Relaxed structures: Fd-3m TiW(100) [bcc (100)] on P21212 As2SO6(001)

5 cells of TiW(100) on 2 of As2SO6(001), with [011] along [100]; the film is strained by +2.9% and +2.4% in the plane and −3.4% along its normal. The learned potential PET-MAD placed the film on the substrate, for up to three pairs of terminations. DFT then relaxed up to 6 Å on each side of the interface, with the rest of the substrate held and the rest of the film rigid, and the same atoms of each slab alone.

The interface (32 As, 96 O, 16 S, 40 Ti and 40 W atoms), relaxed in r2SCAN+rVV10:
224
Lattice="4.6138 0 0 0 22.9533 0 0 0 44.8" pbc="T T F"
O 2.846 4.641 7.295
O 1.692 6.801 7.287
O 2.846 16.117 7.295
O 1.692 18.277 7.287
S 2.292 5.737 8.045
S 2.292 17.213 8.045
As 3.345 2.289 8.082
As 1.267 9.22 8.081
As 3.345 13.766 8.082
As 1.267 20.697 8.081
O 0.397 2.791 8.346
O 4.209 8.739 8.343
O 0.397 14.268 8.346
O 4.209 20.215 8.343
O 3.558 0.543 8.903
O 1.085 10.937 8.933
O 3.558 12.019 8.903
O 1.085 22.414 8.933
O 3.41 6.267 8.956
O 3.41 17.744 8.956
O 1.244 5.235 9.051
O 1.244 16.712 9.051
O 2.7 2.986 9.592
O 1.915 8.481 9.569
O 2.7 14.462 9.592
O 1.915 19.958 9.569
As 3.581 7.932 9.833
As 3.581 19.409 9.833
S 0.002 0.009 9.862
As 1.04 3.545 9.858
S 0.002 11.486 9.862
As 1.04 15.021 9.858
O 4.017 10.431 10.647
O 4.017 21.907 10.647
O 0.572 1.081 10.653
O 0.572 12.557 10.653
O 2.887 4.669 11.961
O 1.727 6.805 11.957
O 2.887 16.146 11.961
O 1.727 18.282 11.957
S 2.307 5.738 12.738
S 2.307 17.215 12.738
As 3.384 2.21 12.804
As 1.23 9.267 12.804
As 3.384 13.686 12.804
As 1.23 20.744 12.804
O 0.434 2.746 13.083
O 4.18 8.73 13.083
O 0.434 14.223 13.083
O 4.18 20.207 13.083
O 3.538 0.527 13.704
O 1.231 5.212 13.676
O 3.383 6.265 13.676
O 1.076 10.95 13.704
O 3.538 12.003 13.704
O 1.231 16.688 13.676
O 3.383 17.742 13.676
O 1.076 22.427 13.704
O 2.741 2.992 14.296
O 1.873 8.485 14.296
O 2.741 14.469 14.296
O 1.873 19.961 14.296
S 0 0 14.642
As 1.077 3.529 14.575
As 3.537 7.948 14.575
S 0 11.477 14.642
As 1.077 15.005 14.575
As 3.537 19.424 14.575
O 0.577 1.068 15.421
O 4.036 10.409 15.421
O 0.577 12.544 15.421
O 4.036 21.886 15.421
O 2.884 4.671 16.623
O 1.729 6.806 16.623
O 2.884 16.147 16.623
O 1.729 18.282 16.623
S 2.307 5.738 17.403
S 2.307 17.215 17.403
As 3.384 2.21 17.469
As 1.23 9.267 17.469
As 3.384 13.686 17.469
As 1.23 20.744 17.469
O 0.434 2.746 17.748
O 4.18 8.73 17.748
O 0.434 14.223 17.748
O 4.18 20.207 17.748
O 1.231 5.212 18.341
O 3.383 6.265 18.341
O 1.231 16.688 18.341
O 3.383 17.742 18.341
O 3.538 0.527 18.369
O 1.076 10.95 18.369
O 3.538 12.003 18.369
O 1.076 22.427 18.369
O 2.741 2.992 18.961
O 1.873 8.485 18.961
O 2.741 14.469 18.961
O 1.873 19.961 18.961
As 1.077 3.529 19.24
As 3.537 7.948 19.24
As 1.077 15.005 19.24
As 3.537 19.424 19.24
S 0 0 19.306
S 0 11.477 19.306
O 0.583 1.072 20.076
O 4.037 10.425 20.103
O 0.579 12.572 20.083
O 4.032 21.86 20.056
O 1.736 6.773 21.116
O 2.61 4.469 21.169
O 4.502 17.202 21.479
S 1.947 5.55 21.851
O 4.044 14.866 21.887
O 0.596 5.104 22.383
S 3.855 16.356 22.427
O 2.45 16.529 22.646
As 4.437 13.322 22.725
As 0.175 3.279 22.88
O 0.485 21.62 23.036
O 2.728 5.86 23.14
As 3.498 7.582 23.153
O 1.519 13.683 23.154
O 4.101 0.841 23.412
As 0.848 19.604 23.415
O 4.376 9.986 23.462
O 1.7 2.859 23.662
O 4.598 16.344 23.755
S 4.486 22.56 24
O 2.114 8.193 24.123
O 3.966 19.053 24.116
O 4.099 3.875 24.413
O 3.788 13.92 24.448
O 4.382 7.187 24.61
As 1.984 14.371 24.738
O 3.372 21.861 24.726
S 4.053 10.487 24.751
O 1.583 19.948 24.938
O 2.62 10.784 24.976
O 0.226 11.713 25.076
O 0.842 22.73 25.191
As 1.779 2.958 25.515
Ti 4.14 15.841 25.587
As 1.956 7.224 25.668
O 4.505 9.557 25.91
As 3.936 18.406 25.912
Ti 4.081 3.668 26.2
Ti 4.237 7.572 26.482
Ti 3.994 12.938 26.494
Ti 4.166 21.776 26.573
W 1.673 19.406 26.816
W 1.648 0.866 26.9
W 1.792 5.194 27.011
W 1.776 10.46 26.968
W 1.663 14.826 26.981
Ti 4.036 1.005 28.247
W 1.836 7.989 28.25
Ti 4.081 10.28 28.153
W 1.712 17.16 28.313
Ti 4.029 19.468 28.273
W 1.767 21.593 28.327
Ti 4.097 5.475 28.402
W 1.733 12.568 28.36
Ti 3.996 14.948 28.364
W 1.755 3.11 28.451
Ti 1.755 0.943 29.81
Ti 1.782 5.651 29.806
W 4.091 7.94 29.75
Ti 1.773 10.215 29.761
Ti 1.736 19.363 29.799
W 4.046 21.66 29.843
W 4.068 3.239 29.902
W 4.043 12.546 29.87
Ti 1.709 14.843 29.856
W 4.039 17.157 29.861
Ti 1.772 7.921 31.32
W 4.059 1.01 31.394
Ti 1.76 3.327 31.377
W 4.075 5.632 31.387
W 4.068 10.203 31.364
Ti 1.747 12.494 31.385
W 4.046 14.793 31.39
Ti 1.744 17.102 31.362
W 4.051 19.39 31.387
Ti 1.74 21.647 31.4
W 1.754 1.021 32.911
Ti 4.061 3.316 32.911
W 1.754 5.611 32.911
Ti 4.061 7.907 32.911
W 1.754 10.202 32.911
Ti 4.061 12.497 32.911
W 1.754 14.793 32.911
Ti 4.061 17.088 32.911
W 1.754 19.383 32.911
Ti 4.061 21.679 32.911
W 1.754 3.315 34.436
W 1.754 7.905 34.436
W 1.754 12.496 34.436
W 1.754 17.087 34.436
W 1.754 21.677 34.436
Ti 4.058 1.021 34.468
Ti 4.058 5.611 34.468
Ti 4.058 10.202 34.468
Ti 4.058 14.793 34.468
Ti 4.058 19.384 34.468
Ti 1.754 1.019 36.035
W 4.061 3.315 36.013
Ti 1.754 5.609 36.035
W 4.061 7.905 36.013
Ti 1.754 10.2 36.035
W 4.061 12.496 36.013
Ti 1.754 14.791 36.035
W 4.061 17.087 36.013
Ti 1.754 19.381 36.035
W 4.061 21.677 36.013
W 4.058 1.02 37.308
W 4.058 5.61 37.308
W 4.058 10.201 37.308
W 4.058 14.791 37.308
W 4.058 19.382 37.308
Ti 1.761 3.316 37.527
Ti 1.761 7.907 37.527
Ti 1.761 12.497 37.527
Ti 1.761 17.088 37.527
Ti 1.761 21.678 37.527

The strained slab of Fd-3m TiW(100) [bcc (100)] alone (40 Ti and 40 W atoms), relaxed in r2SCAN+rVV10:
80
Lattice="4.6138 0 0 0 22.9533 0 0 0 24" pbc="T T F"
Ti 4.042 3.246 6.657
Ti 4.042 7.837 6.657
Ti 4.042 12.427 6.657
Ti 4.042 17.018 6.657
Ti 4.042 21.609 6.657
W 1.735 0.95 6.907
W 1.735 5.541 6.907
W 1.735 10.132 6.907
W 1.735 14.722 6.907
W 1.735 19.313 6.907
Ti 4.042 0.951 8.084
Ti 4.042 5.541 8.084
Ti 4.042 10.132 8.084
Ti 4.042 14.723 8.084
Ti 4.042 19.313 8.084
W 1.735 3.246 8.158
W 1.735 7.837 8.158
W 1.735 12.427 8.158
W 1.735 17.018 8.158
W 1.735 21.608 8.158
Ti 1.735 0.951 9.66
W 4.042 3.246 9.681
Ti 1.735 5.541 9.66
W 4.042 7.837 9.681
Ti 1.735 10.132 9.66
W 4.042 12.427 9.681
Ti 1.735 14.723 9.66
W 4.042 17.018 9.681
Ti 1.735 19.313 9.66
W 4.042 21.609 9.681
W 4.042 0.951 11.242
Ti 1.735 3.246 11.249
W 4.042 5.542 11.242
Ti 1.735 7.837 11.249
W 4.042 10.132 11.242
Ti 1.735 12.428 11.249
W 4.042 14.723 11.242
Ti 1.735 17.018 11.249
W 4.042 19.314 11.242
Ti 1.735 21.609 11.249
W 1.735 0.951 12.76
Ti 4.042 3.246 12.76
W 1.735 5.542 12.76
Ti 4.042 7.837 12.76
W 1.735 10.132 12.76
Ti 4.042 12.428 12.76
W 1.735 14.723 12.76
Ti 4.042 17.018 12.76
W 1.735 19.314 12.76
Ti 4.042 21.609 12.76
Ti 4.038 0.951 14.317
W 1.734 3.245 14.285
Ti 4.038 5.542 14.317
W 1.734 7.836 14.285
Ti 4.038 10.133 14.317
W 1.734 12.427 14.285
Ti 4.038 14.723 14.317
W 1.734 17.017 14.285
Ti 4.038 19.314 14.317
W 1.734 21.608 14.285
Ti 1.734 0.949 15.884
W 4.042 3.245 15.861
Ti 1.734 5.54 15.884
W 4.042 7.836 15.861
Ti 1.734 10.131 15.884
W 4.042 12.426 15.861
Ti 1.734 14.721 15.884
W 4.042 17.017 15.861
Ti 1.734 19.312 15.884
W 4.042 21.608 15.861
W 4.039 0.95 17.157
W 4.039 5.541 17.157
W 4.039 10.131 17.157
W 4.039 14.722 17.157
W 4.039 19.313 17.157
Ti 1.741 3.246 17.375
Ti 1.741 7.837 17.375
Ti 1.741 12.428 17.375
Ti 1.741 17.018 17.375
Ti 1.741 21.609 17.375
